Relaxed structures: Fm-3m SrO(100) on C2/m As2Te3(001)

9 cells of SrO(100) on 4 of As2Te3(001), with [01-3] along [010]; the film is strained by +2.2% and −3.4% in the plane and +0.4% along its normal. The learned potential PET-MAD placed the film on the substrate, for up to three pairs of terminations. DFT then relaxed up to 6 Å on each side of the interface, with the rest of the substrate held and the rest of the film rigid, and the same atoms of each slab alone.

The interface (48 As, 63 O, 63 Sr and 72 Te atoms), relaxed in r2SCAN+rVV10:
246
Lattice="8.0433 0 0 -4.0217 14.6534 0 0 0 60.48" pbc="T T F"
As 2.025 6.978 6.835
As 6.047 6.978 6.835
As 0.015 14.304 6.835
As 4.036 14.304 6.835
Te 0.003 2.103 7.682
Te 4.025 2.103 7.682
Te -2.008 9.429 7.682
Te 2.014 9.429 7.682
Te 0.014 5.908 8.272
Te 4.036 5.908 8.272
Te -1.997 13.234 8.272
Te 2.025 13.234 8.272
As 2.007 1.299 9.651
As 6.029 1.299 9.651
As -0.003 8.626 9.651
As 4.018 8.626 9.651
Te 2.012 3.805 10.748
Te 6.033 3.805 10.748
Te 0.001 11.132 10.748
Te 4.022 11.132 10.748
Te -0.002 0.297 11.404
Te 4.02 0.297 11.404
Te -2.012 7.623 11.404
Te 2.009 7.623 11.404
As 0 2.824 12.5
As 4.022 2.824 12.5
As -2.011 10.151 12.5
As 2.011 10.151 12.5
Te 0 5.442 13.96
Te 4.022 5.442 13.96
Te -2.011 12.769 13.96
Te 2.011 12.769 13.96
Te 2.011 1.92 14.431
Te 6.033 1.92 14.431
Te 0 9.246 14.431
Te 4.022 9.246 14.431
As 2.011 4.353 15.457
As 6.032 4.353 15.457
As 0 11.679 15.457
As 4.022 11.679 15.457
As 0 0.545 16.711
As 4.022 0.545 16.711
As -2.011 7.871 16.711
As 2.011 7.871 16.711
Te 0 2.978 17.738
Te 4.022 2.978 17.738
Te -2.011 10.305 17.738
Te 2.011 10.305 17.738
Te 0 6.782 18.209
Te 4.022 6.782 18.209
Te -2.011 14.108 18.209
Te 2.011 14.108 18.209
As 2.011 2.074 19.669
As 6.032 2.074 19.669
As 0 9.4 19.669
As 4.022 9.4 19.669
Te 2.011 4.606 20.754
Te 6.032 4.606 20.754
Te 0 11.932 20.754
Te 4.022 11.932 20.754
Te 0 1.101 21.404
Te 4.022 1.101 21.404
Te -2.011 8.428 21.404
Te 2.011 8.428 21.404
As 0 3.634 22.49
As 4.022 3.634 22.49
As -2.011 10.96 22.49
As 2.011 10.96 22.49
Te 0 6.252 23.949
Te 4.022 6.252 23.949
Te -2.011 13.579 23.949
Te 2.011 13.579 23.949
Te 2.011 2.729 24.421
Te 6.033 2.729 24.421
Te 0 10.056 24.421
Te 4.022 10.056 24.421
As 2.011 5.162 25.447
As 6.033 5.162 25.447
As 0 12.489 25.447
As 4.022 12.489 25.447
As 0 1.354 26.701
As 4.022 1.354 26.701
As -2.011 8.681 26.701
As 2.011 8.681 26.701
Te 0 3.788 27.728
Te 4.022 3.788 27.728
Te -2.011 11.114 27.728
Te 2.011 11.114 27.728
Te 2.011 0.265 28.199
Te 6.032 0.265 28.199
Te 0 7.591 28.199
Te 4.022 7.591 28.199
As 2.011 2.883 29.659
As 6.032 2.883 29.659
As 0 10.21 29.659
As 4.022 10.21 29.659
Te 2.039 5.388 30.779
Te 6.058 5.395 30.777
Te -0.028 12.691 30.815
Te 3.981 12.719 30.796
Te -0.01 1.883 31.386
Te 4.082 1.874 31.362
Te -2.02 9.253 31.373
Te 2.008 9.284 31.443
As 0.014 4.357 32.477
As 4.076 4.362 32.455
As -2.071 11.853 32.504
As 1.958 11.695 32.656
Te 0.087 7.142 33.643
Te 4.044 7.118 33.587
Te -2.012 14.509 33.604
Te 2.019 14.431 34.356
Te 2.039 3.579 34.504
Te 6.07 3.666 34.497
Te -0.088 10.909 34.491
Te 3.929 10.826 34.626
As 2.07 6.087 35.144
As 6.08 6.193 35.087
As -0.293 13.429 35.245
As 3.887 13.172 35.908
O 3.265 12.935 37.579
Sr 6.739 0.985 38.046
Sr 3.637 2.535 38.044
Sr -0.835 8.937 38.048
Sr 0.511 4.119 38.051
Sr 2.292 7.35 38.149
Sr 4.086 10.449 38.087
Sr 0.83 12.114 38.055
Sr -1.98 13.984 38.117
O 4.36 0.072 38.249
O 1.165 1.637 38.213
O 6.09 3.287 38.248
O 2.969 4.918 38.239
Sr 5.411 5.721 38.18
O -0.153 6.536 38.225
O -1.567 11.443 38.229
O 4.76 8.148 38.255
O 1.61 9.786 38.254
O 6.784 0.801 40.619
O 4.072 10.649 40.643
O 0.994 12.255 40.617
O -2.202 13.859 40.63
Sr 4.335 0.05 40.683
Sr 1.186 1.677 40.67
O 3.641 2.472 40.663
Sr 6.099 3.29 40.697
O 0.506 4.098 40.663
Sr 2.955 4.905 40.699
O 5.427 5.727 40.7
Sr -0.156 6.54 40.69
O 2.301 7.357 40.691
Sr 4.762 8.163 40.712
O -0.839 8.986 40.66
Sr 1.612 9.788 40.693
Sr -1.511 11.412 40.672
Sr 3.416 13.051 40.723
O 4.309 0.029 43.261
Sr 6.767 0.843 43.261
O 1.181 1.657 43.261
Sr 3.639 2.471 43.261
O 6.096 3.285 43.261
Sr 0.511 4.099 43.261
O 2.968 4.914 43.261
Sr 5.426 5.728 43.261
O -0.159 6.542 43.261
Sr 2.298 7.356 43.261
O 4.756 8.17 43.261
Sr -0.83 8.984 43.261
O 1.628 9.798 43.261
Sr 4.086 10.612 43.261
O -1.5 11.426 43.261
Sr 0.958 12.24 43.261
O 3.415 13.054 43.261
Sr -2.17 13.868 43.261
Sr 4.309 0.029 45.847
O 6.767 0.843 45.847
Sr 1.181 1.657 45.847
O 3.639 2.471 45.847
Sr 6.096 3.285 45.847
O 0.511 4.099 45.847
Sr 2.968 4.914 45.847
O 5.426 5.728 45.847
Sr -0.159 6.542 45.847
O 2.298 7.356 45.847
Sr 4.756 8.17 45.847
O -0.83 8.984 45.847
Sr 1.628 9.798 45.847
O 4.086 10.612 45.847
Sr -1.5 11.426 45.847
O 0.958 12.24 45.847
Sr 3.415 13.054 45.847
O -2.17 13.868 45.847
O 4.309 0.029 48.433
Sr 6.767 0.843 48.433
O 1.181 1.657 48.433
Sr 3.639 2.471 48.433
O 6.096 3.285 48.433
Sr 0.511 4.099 48.433
O 2.968 4.914 48.433
Sr 5.426 5.728 48.433
O -0.159 6.542 48.433
Sr 2.298 7.356 48.433
O 4.756 8.17 48.433
Sr -0.83 8.984 48.433
O 1.628 9.798 48.433
Sr 4.086 10.612 48.433
O -1.5 11.426 48.433
Sr 0.958 12.24 48.433
O 3.415 13.054 48.433
Sr -2.17 13.868 48.433
Sr 4.31 0.031 51.018
O 6.764 0.843 51.016
Sr 1.183 1.659 51.018
O 3.636 2.471 51.016
Sr 6.098 3.287 51.018
O 0.508 4.099 51.016
Sr 2.97 4.915 51.018
O 5.424 5.727 51.016
Sr -0.158 6.543 51.018
O 2.296 7.355 51.016
Sr 4.757 8.172 51.018
O -0.832 8.983 51.016
Sr 1.629 9.8 51.018
O 4.083 10.612 51.016
Sr -1.499 11.428 51.018
O 0.955 12.24 51.016
Sr 3.417 13.056 51.018
O -2.173 13.868 51.016
O 4.309 0.024 53.502
O 1.181 1.652 53.502
O 6.096 3.28 53.502
O 2.968 4.909 53.502
O -0.16 6.537 53.502
O 4.756 8.165 53.502
O 1.628 9.793 53.502
O -1.5 11.421 53.502
O 3.415 13.049 53.502
Sr 6.766 0.843 53.576
Sr 3.638 2.471 53.576
Sr 0.51 4.1 53.576
Sr 5.425 5.728 53.576
Sr 2.297 7.356 53.576
Sr -0.831 8.984 53.576
Sr 4.085 10.612 53.576
Sr 0.957 12.24 53.576
Sr -2.171 13.869 53.576

The strained slab of Fm-3m SrO(100) alone (63 O and 63 Sr atoms), relaxed in r2SCAN+rVV10:
126
Lattice="8.0433 0 0 -4.0217 14.6534 0 0 0 28.8" pbc="T T F"
O 4.35 0.055 6.748
Sr 6.807 0.871 6.688
O 1.222 1.683 6.748
Sr 3.679 2.499 6.688
O 6.137 3.312 6.748
Sr 0.551 4.127 6.688
O 3.009 4.94 6.748
Sr 5.467 5.755 6.688
O -0.119 6.568 6.748
Sr 2.339 7.383 6.688
O 4.796 8.196 6.748
Sr -0.789 9.011 6.688
O 1.669 9.824 6.748
Sr 4.126 10.639 6.688
O -1.46 11.452 6.748
Sr 0.998 12.268 6.688
O 3.456 13.08 6.748
Sr -2.13 13.896 6.688
Sr 4.349 0.057 9.24
O 6.807 0.871 9.213
Sr 1.222 1.685 9.24
O 3.679 2.499 9.213
Sr 6.137 3.313 9.24
O 0.551 4.127 9.213
Sr 3.009 4.941 9.24
O 5.467 5.755 9.213
Sr -0.119 6.57 9.24
O 2.339 7.383 9.213
Sr 4.796 8.198 9.24
O -0.789 9.011 9.213
Sr 1.668 9.826 9.24
O 4.126 10.64 9.213
Sr -1.46 11.454 9.24
O 0.998 12.268 9.213
Sr 3.456 13.082 9.24
O -2.13 13.896 9.213
O 4.35 0.057 11.814
Sr 6.808 0.871 11.814
O 1.222 1.685 11.814
Sr 3.68 2.499 11.814
O 6.137 3.313 11.814
Sr 0.552 4.127 11.814
O 3.009 4.941 11.814
Sr 5.467 5.756 11.814
O -0.119 6.57 11.814
Sr 2.339 7.384 11.814
O 4.797 8.198 11.814
Sr -0.789 9.012 11.814
O 1.669 9.826 11.814
Sr 4.127 10.64 11.814
O -1.459 11.454 11.814
Sr 0.999 12.268 11.814
O 3.456 13.082 11.814
Sr -2.129 13.896 11.814
Sr 4.35 0.057 14.4
O 6.808 0.871 14.4
Sr 1.222 1.685 14.4
O 3.68 2.499 14.4
Sr 6.137 3.313 14.4
O 0.552 4.127 14.4
Sr 3.009 4.941 14.4
O 5.467 5.756 14.4
Sr -0.119 6.57 14.4
O 2.339 7.384 14.4
Sr 4.797 8.198 14.4
O -0.789 9.012 14.4
Sr 1.669 9.826 14.4
O 4.127 10.64 14.4
Sr -1.459 11.454 14.4
O 0.999 12.268 14.4
Sr 3.456 13.082 14.4
O -2.129 13.896 14.4
O 4.35 0.057 16.986
Sr 6.808 0.871 16.986
O 1.222 1.685 16.986
Sr 3.68 2.499 16.986
O 6.137 3.313 16.986
Sr 0.552 4.127 16.986
O 3.009 4.941 16.986
Sr 5.467 5.756 16.986
O -0.119 6.57 16.986
Sr 2.339 7.384 16.986
O 4.797 8.198 16.986
Sr -0.789 9.012 16.986
O 1.669 9.826 16.986
Sr 4.127 10.64 16.986
O -1.459 11.454 16.986
Sr 0.999 12.268 16.986
O 3.456 13.082 16.986
Sr -2.129 13.896 16.986
Sr 4.351 0.059 19.572
O 6.805 0.871 19.57
Sr 1.223 1.687 19.572
O 3.677 2.499 19.57
Sr 6.139 3.315 19.572
O 0.549 4.127 19.57
Sr 3.011 4.943 19.572
O 5.465 5.755 19.57
Sr -0.117 6.571 19.572
O 2.337 7.383 19.57
Sr 4.798 8.2 19.572
O -0.791 9.011 19.57
Sr 1.67 9.828 19.572
O 4.124 10.639 19.57
Sr -1.458 11.456 19.572
O 0.996 12.268 19.57
Sr 3.458 13.084 19.572
O -2.132 13.896 19.57
O 4.35 0.052 22.055
Sr 6.807 0.871 22.129
O 1.222 1.68 22.055
Sr 3.679 2.499 22.129
O 6.137 3.308 22.055
Sr 0.551 4.128 22.129
O 3.009 4.936 22.055
Sr 5.466 5.756 22.129
O -0.119 6.565 22.055
Sr 2.338 7.384 22.129
O 4.797 8.193 22.055
Sr -0.79 9.012 22.129
O 1.669 9.821 22.055
Sr 4.126 10.64 22.129
O -1.459 11.449 22.055
Sr 0.998 12.268 22.129
O 3.456 13.077 22.055
Sr -2.13 13.896 22.129
